Relaxed point defects in RuPt7 (Fm-3m)

Each is one defect in a periodic cell, named by the atoms that it adds and removes. Nearby atoms may have rearranged, and its site needn't be the most stable one. Unless it was free, the lattice is the bulk crystal's, which may come from another functional.

One Pt vacancy (Pt41Ru6), relaxed in LDA:
47
Lattice="7.7509 3.8755 -3.8755 3.8755 -7.7509 -3.8755 -7.7509 3.8755 -3.8755" pbc="T T T"
Pt 1.938 0 -9.689
Pt -1.938 -1.938 -7.751
Pt 5.813 -1.938 -7.751
Pt 3.875 -0.004 -7.755
Pt 0 3.875 -7.751
Pt 7.751 -3.871 -7.747
Pt 1.927 -1.938 -7.739
Ru -0.005 -0.005 -7.729
Pt -1.934 1.93 -7.734
Pt 1.934 1.93 -7.734
Pt -1.927 -3.863 -5.813
Pt 1.938 -3.875 -5.813
Pt 5.803 -3.888 -5.813
Pt -3.863 -1.929 -5.808
Pt 0 -1.894 -5.77
Pt 3.863 -1.932 -5.804
Pt 7.751 -1.932 -5.808
Pt -1.894 -0.002 -5.765
Pt 1.893 -0.001 -5.765
Pt 5.817 0.017 -5.821
Pt -3.875 1.938 -5.813
Pt 0 1.883 -5.758
Pt 3.875 1.938 -5.813
Pt -1.934 3.859 -5.805
Pt 1.934 3.859 -5.805
Pt 0 5.808 -5.819
Pt 1.948 -5.813 -3.888
Ru 0.005 -3.854 -3.881
Pt 3.875 -3.875 -3.875
Pt -1.893 -1.89 -3.876
Pt 1.894 -1.89 -3.878
Ru -3.86 0.001 -3.876
Ru 3.86 -0.001 -3.875
Pt -5.817 1.946 -3.892
Pt -1.894 1.89 -3.873
Pt 1.893 1.89 -3.875
Pt 5.817 1.946 -3.892
Pt -3.875 3.875 -3.876
Ru -0.005 3.854 -3.87
Pt 0 -1.883 -1.993
Pt -1.893 0.001 -1.986
Pt 1.894 0.002 -1.985
Pt 0 1.894 -1.981
Pt 1.934 -3.859 -1.946
Pt -3.863 1.932 -1.947
Pt 3.863 1.929 -1.943
Ru 0.005 0.005 -0.022
